Relaxed structures from a DFT study of Rh on Si's site in SiGe (F-43m)

They can include metastable forms and reference structures, such as a clean host or a free molecule. Learned potentials proposed many of the starting structures, and made any amorphous part.

A periodic cell (Ge128RhSi127, charge +1), relaxed in HSE06:
256
Lattice="-11.1025 11.1025 11.1025 11.1025 -11.1025 11.1025 11.1025 11.1025 -11.1025" pbc="T T T"
Si 9.713 9.718 -9.715
Si 9.709 6.946 -6.935
Si 6.936 9.717 -6.938
Ge 8.325 5.553 -5.55
Ge 5.551 8.327 -5.551
Ge 11.101 8.33 -5.551
Ge 5.552 13.879 -5.554
Ge 8.323 11.102 -5.548
Si 4.161 4.165 -4.161
Si 9.709 4.168 -4.158
Si 6.937 6.941 -4.162
Si 12.484 6.936 -4.168
Si 9.713 9.717 -4.162
Si 6.935 12.496 -4.16
Si 4.167 15.27 -4.169
Ge 2.775 2.775 -2.775
Ge 8.326 2.776 -2.773
Ge 13.877 2.775 -2.772
Ge 19.425 2.777 -2.779
Ge 5.551 5.551 -2.775
Ge 11.102 5.552 -2.774
Ge 2.781 8.33 -2.772
Ge 8.327 8.327 -2.776
Ge 13.879 8.323 -2.779
Ge 5.548 11.096 -2.772
Si 4.165 1.39 -1.39
Si 9.713 1.388 -1.385
Si 15.266 1.387 -1.386
Si 1.387 4.162 -1.388
Si 6.937 4.164 -1.386
Si 12.489 4.164 -1.386
Si 18.039 4.162 -1.389
Si 4.161 6.938 -1.385
Si 9.714 6.941 -1.386
Si 15.264 6.937 -1.389
Si 6.94 9.717 -1.385
Si 12.489 9.712 -1.39
Si 4.161 12.511 -1.385
Si 1.409 15.264 -1.386
Ge 2.776 0.001 -0.001
Ge 8.326 0 0.002
Ge 13.879 -0.001 0
Ge 19.428 0.002 0
Ge 5.551 2.775 0.001
Ge 11.101 2.776 0
Ge 16.653 2.776 0.001
Ge 2.775 5.548 0.001
Ge 8.324 5.554 -0.001
Ge 13.878 5.551 0.001
Ge 5.548 8.329 -0.005
Ge 11.104 8.326 0
Ge 2.77 11.108 0.007
Ge 8.331 11.102 0
Ge 0.004 13.873 0.006
Ge 5.561 13.88 -0.002
Ge 2.776 16.665 -0.002
Ge -0.001 19.434 0
Si 4.163 -1.386 1.387
Si 15.267 -1.39 1.389
Si 1.387 1.389 1.388
Si 6.939 1.388 1.388
Si 12.49 1.387 1.388
Si 18.041 1.388 1.388
Si -1.389 4.162 1.388
Si 4.164 4.162 1.389
Si 9.713 4.165 1.389
Si 15.268 4.166 1.387
Si 1.388 6.934 1.389
Si 6.936 6.941 1.393
Si 12.49 6.938 1.388
Si 4.161 9.716 1.41
Si 9.717 9.713 1.388
Rh 1.386 12.49 1.387
Si 6.944 12.489 1.388
Si -1.388 15.264 1.41
Si 4.16 15.263 1.366
Si 1.386 18.047 1.387
Ge 2.774 -2.772 2.775
Ge 13.877 -2.776 2.775
Ge 19.427 -2.772 2.775
Ge -0.002 0.001 2.776
Ge 5.55 0.001 2.775
Ge 11.101 -0.002 2.776
Ge 16.653 0.001 2.774
Ge -2.776 2.775 2.775
Ge 2.776 2.775 2.777
Ge 8.327 2.775 2.775
Ge 13.879 2.777 2.775
Ge 0 5.548 2.776
Ge 5.552 5.548 2.776
Ge 11.103 5.55 2.775
Ge -2.773 8.331 2.782
Ge 2.778 8.315 2.779
Ge 8.33 8.325 2.776
Ge 0.005 11.108 2.771
Ge 5.562 11.1 2.778
Ge 2.768 13.871 2.769
Ge 5.546 16.65 2.781
Ge -0.003 16.665 2.777
Si 15.263 -4.161 4.165
Si 1.386 -1.386 4.163
Si 6.936 -1.389 4.161
Si 12.489 -1.389 4.162
Si -1.391 1.389 4.166
Si 4.165 1.387 4.166
Si 9.714 1.386 4.162
Si 15.266 1.388 4.162
Si -4.162 4.165 4.162
Si 1.388 4.162 4.165
Si 6.941 4.161 4.165
Si 12.491 4.163 4.162
Si -1.386 6.938 4.162
Si 4.168 6.932 4.169
Si 9.717 6.936 4.165
Si 1.409 9.716 4.162
Si 6.945 9.71 4.168
Si -1.387 12.512 4.162
Si 4.16 12.468 4.161
Si 1.365 15.264 4.16
Si 6.939 15.263 4.16
Si 4.159 18.043 4.16
Ge 11.101 -2.777 5.549
Ge 8.325 -0.001 5.549
Ge 13.877 0 5.548
Ge 11.103 2.775 5.548
Ge 13.878 5.552 5.549
Ge -0.006 8.33 5.549
Ge -2.773 11.097 5.549
Ge 5.547 13.884 5.547
Ge 2.78 16.65 5.547
Ge 8.325 -5.552 5.551
Ge 13.878 -5.548 5.555
Ge 5.55 -2.776 5.551
Ge 2.774 0.001 5.551
Ge 0 2.775 5.552
Ge 5.554 2.776 5.555
Ge 2.776 5.548 5.553
Ge -2.776 5.552 5.552
Ge 8.327 5.551 5.552
Ge -5.552 8.327 5.552
Ge 5.552 8.326 5.553
Ge 11.101 8.324 5.554
Ge 2.777 11.1 5.562
Ge 8.329 11.102 5.552
Ge -5.555 13.879 5.553
Ge -0.003 13.88 5.562
Si 6.936 -4.165 6.937
Si 12.484 -4.16 6.943
Si 4.16 -1.389 6.937
Si 9.709 -1.393 6.933
Si 15.263 -1.385 6.938
Si 1.387 1.388 6.939
Si 6.942 1.382 6.942
Si 12.49 1.387 6.934
Si -1.387 4.164 6.937
Si 4.164 4.161 6.942
Si 9.717 4.16 6.938
Si -4.163 6.94 6.938
Si 1.393 6.942 6.937
Si 6.94 6.937 6.941
Si 12.495 6.936 6.942
Si -6.939 9.717 6.937
Si -1.386 9.717 6.941
Si 4.167 9.71 6.945
Si 9.716 9.714 6.941
Si -4.161 12.496 6.936
Si 1.387 12.49 6.944
Si 6.935 12.485 6.935
Si 4.159 15.263 6.939
Ge 5.55 -5.552 8.326
Ge 11.101 -5.553 8.327
Ge 8.325 -2.777 8.326
Ge 0.001 0 8.327
Ge 5.548 -0.001 8.326
Ge 11.1 -0.003 8.316
Ge -2.774 2.776 8.326
Ge 2.774 2.775 8.327
Ge 8.329 2.781 8.33
Ge 13.879 2.777 8.316
Ge 11.096 5.548 8.33
Ge -5.551 5.552 8.326
Ge -0.002 5.554 8.324
Ge 5.551 5.551 8.327
Ge -8.327 8.33 8.326
Ge -2.777 8.326 8.328
Ge 2.775 8.326 8.33
Ge 8.326 8.327 8.326
Ge -5.549 11.102 8.324
Ge 0 11.102 8.331
Ge 5.551 11.103 8.329
Si 9.709 -4.169 9.71
Si 6.932 -1.393 9.71
Si 12.468 -1.386 9.718
Si -1.386 1.388 9.714
Si 4.161 1.387 9.714
Si 9.716 1.365 9.717
Si -4.159 4.167 9.71
Si 1.388 4.165 9.713
Si 6.937 4.16 9.717
Si -6.936 6.945 9.71
Si -1.387 6.941 9.714
Si 4.164 6.936 9.717
Si 9.716 6.94 9.717
Si -9.715 9.718 9.714
Si -4.162 9.717 9.714
Si 1.388 9.713 9.717
Si 6.94 9.714 9.716
Si 9.712 12.49 9.712
Ge 11.1 -8.326 11.101
Ge 8.325 -5.553 11.103
Ge 5.548 -2.777 11.102
Ge 11.1 -2.787 11.101
Ge 2.775 -0.002 11.101
Ge 8.315 -0.002 11.101
Ge 0 2.776 11.102
Ge 5.547 2.775 11.103
Ge 8.329 5.548 11.096
Ge -2.774 5.551 11.102
Ge 2.774 5.551 11.103
Ge -5.552 8.329 11.102
Ge -0.001 8.326 11.104
Ge 5.553 8.324 11.101
Si 6.942 -4.16 12.486
Si 4.161 -1.389 12.49
Si 9.716 -1.385 12.469
Si 1.387 1.387 12.49
Si 6.933 1.388 12.491
Si -1.387 4.164 12.49
Si 4.161 4.164 12.492
Si -4.168 6.935 12.485
Si 1.387 6.938 12.491
Si 6.941 6.936 12.495
Si -1.391 9.712 12.49
Ge 5.554 -5.548 13.88
Ge 2.774 -2.776 13.878
Ge 0 -0.002 13.879
Ge 5.547 0 13.879
Ge -2.773 2.775 13.878
Ge 2.774 2.777 13.88
Ge 8.315 2.778 13.881
Ge 0 5.551 13.878
Ge 5.548 5.552 13.879
Ge -2.78 8.323 13.879
Si 4.164 -4.161 15.265
Si 1.389 -1.39 15.268
Si 6.937 -1.385 15.264
Si -1.386 1.387 15.266
Si 4.161 1.389 15.267
Si 1.386 4.166 15.269
Si 6.932 4.168 15.271
Si -1.39 6.936 15.264
Ge 2.774 0.001 16.654
Ge 0 2.776 16.654
Si 1.387 1.389 18.042
Si -1.39 4.162 18.04
Ge -0.001 0.002 19.429

A periodic cell (Ge128RhSi127, net moment 1 μB), relaxed in HSE06:
256
Lattice="-11.1025 11.1025 11.1025 11.1025 -11.1025 11.1025 11.1025 11.1025 -11.1025" pbc="T T T"
Ge 11.1 11.099 -8.325
Si 6.941 9.71 -6.937
Si 12.488 9.708 -6.94
Si 9.711 12.489 -6.935
Ge 11.1 8.317 -5.555
Ge 5.552 13.88 -5.551
Ge 5.549 8.329 -5.547
Ge 8.32 11.101 -5.545
Si 4.163 4.166 -4.16
Si 9.715 4.162 -4.162
Si 15.271 4.163 -4.155
Si 6.939 6.939 -4.163
Si 12.489 6.934 -4.164
Si 4.159 9.72 -4.159
Si 9.713 9.71 -4.165
Si 6.93 12.493 -4.154
Si 4.163 15.265 -4.164
Ge 2.776 2.776 -2.773
Ge 8.325 2.777 -2.775
Ge 13.879 2.775 -2.772
Ge 5.548 5.558 -2.772
Ge 11.1 5.551 -2.774
Ge 2.77 8.346 -2.762
Ge 8.323 8.329 -2.774
Ge 13.877 8.323 -2.776
Ge 5.534 11.106 -2.758
Ge 11.102 11.1 -2.778
Ge 5.551 16.65 -2.775
Ge 2.777 19.42 -2.771
Si 9.711 1.387 -1.387
Si 15.268 1.388 -1.384
Si 1.389 4.166 -1.385
Si 6.935 4.166 -1.387
Si 12.489 4.163 -1.386
Si 9.712 6.941 -1.387
Si 15.263 6.937 -1.385
Si 4.159 6.951 -1.383
Si 1.371 9.742 -1.37
Si 6.935 9.72 -1.384
Si 12.489 9.713 -1.389
Si 4.138 12.506 -1.361
Si 4.156 18.023 -1.38
Si 1.39 20.811 -1.386
Ge 13.878 0 0.001
Ge 19.433 -0.003 0.005
Ge 0.005 2.777 0.006
Ge 5.549 2.776 0
Ge 11.099 2.776 0.001
Ge 16.656 2.775 0.003
Ge 13.877 5.549 0.002
Ge 2.774 5.557 0.002
Ge 8.32 5.557 0.001
Ge 5.538 8.345 0.005
Ge 11.102 8.327 0
Ge 8.328 11.105 0.001
Ge 5.554 13.88 0.005
Ge 2.766 16.625 0.01
Ge 0.002 19.422 0.002
Ge 2.712 11.155 0.064
Si 9.713 -1.389 1.387
Si 15.267 -1.389 1.389
Si 1.387 1.385 1.388
Si 6.936 1.386 1.387
Si 12.49 1.389 1.388
Si 18.044 1.386 1.39
Si -1.386 4.166 1.39
Si 4.161 4.166 1.386
Si 9.71 4.166 1.388
Si 15.27 4.166 1.389
Si 1.387 6.948 1.388
Si 6.931 6.949 1.39
Si 12.49 6.939 1.388
Si -1.372 9.742 1.372
Si 4.146 9.742 1.405
Si 9.716 9.715 1.388
Si 6.941 12.49 1.392
Rh 1.388 12.625 1.388
Si 4.159 15.242 1.402
Si 1.387 18.029 1.388
Si -1.387 20.811 1.391
Ge 0.063 11.156 2.711
Ge 13.878 -2.776 2.776
Ge 5.547 -0.003 2.772
Ge 11.102 0 2.775
Ge 16.657 -0.003 2.777
Ge -2.774 2.776 2.777
Ge 2.77 2.777 2.771
Ge 8.324 2.775 2.774
Ge 13.881 2.776 2.776
Ge 11.103 5.55 2.775
Ge 0.001 5.557 2.775
Ge 5.549 5.554 2.774
Ge -2.764 8.345 2.771
Ge 2.779 8.33 2.78
Ge 8.331 8.326 2.776
Ge 5.564 11.101 2.789
Ge 2.848 13.813 2.847
Ge 0.009 16.625 2.767
Ge 5.551 16.647 2.781
Ge -2.772 19.42 2.778
Ge 2.773 19.422 2.774
Si 1.404 9.743 4.146
Si -1.363 12.506 4.138
Si 15.265 -4.161 4.166
Si 6.935 -1.391 4.159
Si 12.491 -1.387 4.163
Si 4.151 1.384 4.152
Si 9.712 1.388 4.161
Si 15.269 1.387 4.163
Si -4.161 4.166 4.164
Si 1.386 4.166 4.162
Si 6.935 4.164 4.159
Si 12.491 4.163 4.163
Si 4.165 6.94 4.165
Si 9.716 6.937 4.162
Si -1.384 6.951 4.159
Si -4.16 9.72 4.16
Si 6.949 9.71 4.169
Si 4.23 12.477 4.231
Si 1.401 15.241 4.159
Si -4.166 15.265 4.164
Si -1.381 18.023 4.157
Si 4.163 18.037 4.164
Ge 11.102 -2.776 5.548
Ge 2.771 -0.003 5.548
Ge 8.321 -0.001 5.544
Ge 5.532 2.777 5.533
Ge 11.101 2.775 5.548
Ge -2.773 5.558 5.549
Ge 2.773 5.554 5.55
Ge 8.324 5.553 5.546
Ge 0.005 8.346 5.539
Ge -2.759 11.106 5.534
Ge 8.332 -5.55 5.554
Ge 13.878 -5.545 5.558
Ge 5.55 -2.778 5.551
Ge 13.877 0.002 5.55
Ge -0.001 2.776 5.55
Ge 13.88 5.551 5.55
Ge -5.548 8.329 5.55
Ge 5.553 8.327 5.554
Ge 11.103 8.323 5.553
Ge 2.788 11.102 5.565
Ge 8.334 11.101 5.558
Ge -5.553 13.88 5.553
Ge 0.004 13.88 5.555
Ge 5.595 13.885 5.596
Ge 2.78 16.647 5.552
Ge -2.776 16.65 5.552
Si 9.719 -6.939 6.943
Si 6.938 -4.165 6.939
Si 12.488 -4.153 6.947
Si 4.158 -1.391 6.936
Si 9.709 -1.392 6.93
Si 1.386 1.386 6.937
Si 6.91 1.383 6.911
Si 12.487 1.387 6.937
Si -1.388 4.167 6.936
Si 4.158 4.164 6.936
Si 9.709 4.163 6.932
Si -4.164 6.939 6.939
Si 1.389 6.949 6.932
Si 6.939 6.938 6.94
Si 12.491 6.933 6.941
Si -6.938 9.71 6.942
Si -1.384 9.72 6.935
Si 4.168 9.71 6.95
Si 9.719 9.711 6.943
Si -4.155 12.493 6.93
Si 1.391 12.49 6.942
Si 6.967 12.486 6.968
Ge 8.346 -8.325 8.346
Ge 5.553 -5.55 8.333
Ge 11.104 -5.549 8.329
Ge 8.324 -2.776 8.325
Ge 5.543 -0.001 8.321
Ge 11.089 -0.001 8.314
Ge -2.775 2.777 8.326
Ge 2.773 2.775 8.325
Ge 8.282 2.782 8.284
Ge 13.873 2.777 8.324
Ge 11.097 5.544 8.328
Ge 0 5.557 8.321
Ge 5.545 5.553 8.325
Ge -2.775 8.329 8.323
Ge 2.775 8.326 8.332
Ge 8.327 8.324 8.328
Ge -5.546 11.101 8.321
Ge 0 11.105 8.329
Ge 5.557 11.101 8.335
Si 9.647 1.374 9.648
Si 9.726 -9.718 9.727
Si 6.942 -6.939 9.72
Si 9.713 -4.163 9.714
Si 6.928 -1.392 9.71
Si -1.387 1.387 9.712
Si 4.16 1.388 9.713
Si 12.476 4.138 9.721
Si -4.162 4.162 9.715
Si 1.387 4.166 9.711
Si 6.931 4.163 9.71
Si -1.387 6.941 9.713
Si 4.161 6.938 9.717
Si 9.714 6.934 9.715
Si -4.166 9.71 9.714
Si 1.387 9.716 9.716
Si 6.942 9.711 9.72
Si -6.936 12.489 9.712
Ge 11.029 2.711 11.032
Ge 8.328 -5.549 11.105
Ge 5.546 -2.776 11.103
Ge 11.098 -2.772 11.099
Ge 2.774 0 11.102
Ge 8.313 -0.001 11.09
Ge 0 2.776 11.099
Ge 5.547 2.775 11.102
Ge 2.774 5.55 11.104
Ge 8.326 5.545 11.098
Ge -2.774 5.551 11.101
Ge -5.556 8.317 11.101
Ge 0 8.327 11.103
Ge 5.552 8.324 11.104
Ge -8.325 11.099 11.101
Ge -2.779 11.1 11.102
Si 6.946 -4.154 12.489
Si 4.162 -1.387 12.492
Si 1.387 1.389 12.491
Si 6.936 1.387 12.487
Si 9.718 4.139 12.478
Si -1.387 4.163 12.489
Si 4.162 4.163 12.492
Si -4.164 6.934 12.49
Si 1.387 6.939 12.491
Si 6.939 6.934 12.492
Si -6.941 9.708 12.489
Ge 5.557 -5.545 13.878
Ge 2.775 -2.776 13.879
Ge 0 0 13.879
Ge 5.549 0.002 13.878
Ge -2.772 2.775 13.88
Ge 2.775 2.776 13.882
Ge 8.323 2.777 13.874
Ge 0.001 5.55 13.878
Ge 5.549 5.551 13.881
Ge -2.777 8.324 13.878
Si 4.165 -4.162 15.266
Si 1.388 -1.389 15.268
Si -1.385 1.388 15.269
Si 4.162 1.387 15.27
Si -4.156 4.163 15.272
Si 1.388 4.166 15.271
Si -1.386 6.938 15.264
Ge 2.776 -0.003 16.658
Ge 0.002 2.775 16.657
Si 1.389 1.386 18.045
Ge 0.004 -0.003 19.434

A periodic cell (Ge128RhSi127, charge -1, net moment 2 μB), relaxed in r2SCAN:
256
Lattice="-11.0935 11.0935 11.0935 11.0935 -11.0935 11.0935 11.0935 11.0935 -11.0935" pbc="T T T"
Si 6.937 9.704 -6.938
Si 12.48 9.703 -6.935
Ge 8.332 11.093 -5.56
Ge 13.865 5.562 -5.529
Ge 11.093 8.317 -5.547
Ge 5.55 13.867 -5.55
Si 15.256 4.164 -4.159
Si 6.934 6.932 -4.162
Si 4.164 9.704 -4.162
Si 9.708 9.706 -4.163
Si 6.95 12.48 -4.179
Si 12.481 6.945 -4.147
Ge 2.77 2.775 -2.771
Ge 8.318 2.775 -2.773
Ge 5.545 5.549 -2.772
Ge 11.092 5.547 -2.774
Ge 8.32 8.32 -2.774
Ge 5.569 11.095 -2.798
Ge 2.784 13.862 -2.774
Ge 5.545 16.637 -2.772
Ge 2.772 19.407 -2.769
Si 4.15 1.388 -1.378
Si 1.386 4.166 -1.385
Si 6.932 4.162 -1.387
Si 12.479 4.159 -1.389
Si 4.158 6.94 -1.39
Si 9.706 6.933 -1.387
Si 15.251 6.934 -1.385
Si 6.932 9.708 -1.391
Si 4.183 12.469 -1.412
Si 9.704 12.48 -1.388
Si 1.394 15.208 -1.352
Si 6.929 15.249 -1.383
Si 4.156 18.018 -1.381
Si 1.384 20.795 -1.385
Ge 2.744 11.144 -0.057
Ge 2.768 -0.003 0.004
Ge 8.318 0.001 -0.001
Ge 0.002 2.776 0.002
Ge 5.543 2.777 0.002
Ge 11.091 2.774 -0.001
Ge 16.64 2.773 -0.001
Ge 13.863 5.545 -0.001
Ge 2.771 5.556 0.002
Ge 8.314 5.552 0.001
Ge 0 8.342 0.001
Ge 5.532 8.338 0.001
Ge 11.091 8.322 0.001
Ge 8.316 11.095 0
Ge 5.536 13.867 0.001
Ge 2.78 16.623 0.009
Ge 0.003 19.404 0.003
Ge 0.052 13.762 0.053
Si 9.712 -1.38 1.385
Si 1.387 1.388 1.388
Si 6.931 1.388 1.386
Si 12.48 1.386 1.385
Si 18.028 1.386 1.385
Si -1.385 4.166 1.387
Si 4.158 4.167 1.387
Si 9.703 4.162 1.386
Si 15.247 4.154 1.386
Si 1.383 6.948 1.384
Si 6.925 6.944 1.384
Si 12.478 6.934 1.387
Si 4.127 9.75 1.362
Si 9.703 9.707 1.387
Rh 1.435 12.439 1.436
Si 6.926 12.483 1.385
Si -1.353 15.208 1.395
Si 4.173 15.259 1.41
Si 1.388 18.013 1.389
Si -1.386 20.795 1.384
Ge -0.058 11.144 2.744
Ge 8.329 -2.764 2.772
Ge 13.866 -2.773 2.772
Ge 0.003 -0.003 2.769
Ge 5.544 -0.001 2.772
Ge 11.095 0.004 2.774
Ge 16.642 -0.001 2.772
Ge -2.772 2.775 2.77
Ge 2.773 2.778 2.773
Ge 8.316 2.776 2.774
Ge 13.863 2.77 2.774
Ge 11.091 5.547 2.774
Ge 16.63 5.539 2.772
Ge 0.001 5.556 2.772
Ge 5.541 5.557 2.775
Ge 8.314 8.324 2.776
Ge 2.763 8.351 2.764
Ge 5.528 11.105 2.769
Ge 11.09 11.092 2.776
Ge -2.775 13.862 2.785
Ge 2.767 13.891 2.768
Ge 8.316 13.866 2.774
Ge 0.008 16.623 2.781
Ge -2.77 19.407 2.773
Ge 2.773 19.406 2.774
Si 4.149 6.953 4.15
Si 1.361 9.75 4.127
Si 4.163 -4.163 4.164
Si 9.707 -4.159 4.158
Si 6.933 -1.385 4.159
Si 12.481 -1.385 4.16
Si -1.379 1.388 4.151
Si 4.158 1.388 4.159
Si 9.705 1.39 4.16
Si 15.254 1.385 4.16
Si 1.386 4.167 4.159
Si 6.93 4.165 4.16
Si 12.477 4.159 4.161
Si -1.391 6.94 4.159
Si 9.703 6.934 4.161
Si 15.249 6.932 4.16
Si -4.163 9.704 4.165
Si 6.922 9.716 4.153
Si 12.478 9.703 4.164
Si -1.413 12.469 4.184
Si 4.154 12.507 4.155
Si 9.703 12.48 4.162
Si 1.409 15.259 4.174
Si -1.382 18.018 4.156
Ge 8.322 -5.546 5.548
Ge 5.546 -2.772 5.547
Ge 11.093 -2.775 5.543
Ge 16.641 -2.775 5.543
Ge 2.771 -0.001 5.545
Ge 8.318 0 5.545
Ge 13.868 0 5.548
Ge 0.001 2.777 5.544
Ge 5.545 2.775 5.546
Ge 11.094 2.771 5.55
Ge -2.773 5.549 5.546
Ge 13.866 5.545 5.547
Ge 2.774 5.557 5.542
Ge 0 8.338 5.533
Ge 5.543 8.326 5.544
Ge 2.769 11.105 5.529
Ge 8.316 11.091 5.547
Ge 0 13.867 5.537
Ge -2.773 16.637 5.546
Ge 8.321 5.545 5.552
Ge 11.093 8.312 5.554
Ge -2.799 11.095 5.57
Ge -5.551 13.867 5.551
Ge 5.553 13.867 5.553
Si 9.708 -6.931 6.937
Si 15.25 -6.932 6.934
Si 6.934 -4.159 6.935
Si 12.481 -4.17 6.92
Si 4.158 -1.385 6.933
Si 9.706 -1.387 6.929
Si 1.386 1.388 6.931
Si 6.932 1.387 6.933
Si 12.481 1.385 6.937
Si -1.387 4.162 6.933
Si 4.159 4.165 6.931
Si 9.708 4.155 6.941
Si 15.253 4.158 6.931
Si -4.163 6.932 6.935
Si 1.383 6.944 6.926
Si 6.931 6.935 6.931
Si 12.478 6.92 6.945
Si -6.939 9.704 6.938
Si -1.392 9.708 6.933
Si 4.152 9.716 6.922
Si 9.704 9.703 6.935
Si 1.384 12.483 6.927
Si 6.939 12.482 6.94
Si -1.384 15.249 6.93
Si -4.179 12.48 6.951
Ge 8.325 -8.32 8.325
Ge 5.547 -5.546 8.323
Ge 11.092 -5.542 8.322
Ge 2.771 -2.764 8.329
Ge 8.32 -2.771 8.32
Ge 13.863 -2.786 8.302
Ge -0.001 0.001 8.319
Ge 5.544 0 8.319
Ge 11.092 -0.01 8.317
Ge -2.774 2.775 8.318
Ge 2.773 2.776 8.317
Ge 8.324 2.764 8.325
Ge 5.551 5.545 8.322
Ge 11.103 5.521 8.342
Ge 0 5.552 8.315
Ge -2.775 8.32 8.321
Ge 2.775 8.324 8.315
Ge 8.323 8.311 8.324
Ge -5.561 11.093 8.333
Ge 0 11.095 8.317
Ge 5.546 11.091 8.317
Ge 11.092 11.091 8.322
Ge 2.773 13.866 8.317
Si 9.71 -9.707 9.711
Si 6.936 -6.931 9.709
Si 9.712 -4.149 9.712
Si 1.385 -1.38 9.713
Si 6.928 -1.387 9.707
Si 12.493 -1.39 9.689
Si 4.159 1.39 9.706
Si 9.715 1.371 9.716
Si 1.385 4.162 9.704
Si 6.94 4.155 9.709
Si -1.388 6.933 9.707
Si 4.161 6.934 9.703
Si 9.712 6.919 9.712
Si -4.164 9.706 9.708
Si 1.386 9.707 9.703
Si 6.934 9.703 9.705
Si -1.389 12.48 9.705
Si 4.161 12.48 9.704
Ge 8.321 -5.542 11.093
Ge 5.543 -2.775 11.094
Ge 2.773 0.004 11.096
Ge 8.316 -0.01 11.093
Ge -0.002 2.774 11.092
Ge 5.549 2.771 11.095
Ge -2.775 5.547 11.092
Ge 2.773 5.547 11.091
Ge 8.341 5.521 11.104
Ge -5.548 8.317 11.094
Ge 0 8.322 11.092
Ge 5.553 8.312 11.094
Ge 2.775 11.092 11.091
Ge 8.321 11.091 11.093
Si 6.919 -4.17 12.481
Si 4.159 -1.385 12.482
Si 9.689 -1.39 12.494
Si 1.384 1.386 12.481
Si 6.936 1.385 12.481
Si -1.39 4.159 12.48
Si 4.16 4.159 12.478
Si -4.147 6.945 12.482
Si 1.386 6.934 12.478
Si 6.944 6.92 12.479
Si -6.936 9.703 12.481
Si 4.163 9.703 12.479
Ge 2.771 -2.773 13.867
Ge 8.302 -2.786 13.864
Ge 5.547 0 13.869
Ge 2.773 2.77 13.864
Ge -0.001 5.545 13.864
Ge 5.546 5.545 13.867
Ge -5.53 5.562 13.865
Si 1.385 4.154 15.248
Si 6.933 -6.932 15.251
Si 4.159 1.385 15.255
Si -4.16 4.164 15.256
Si 6.93 4.158 15.254
Si 4.16 6.932 15.25
Ge 5.542 -2.775 16.642
Ge 2.771 -0.001 16.642
Ge -0.002 2.773 16.641
Ge 2.771 5.539 16.631
Si 1.385 1.386 18.029
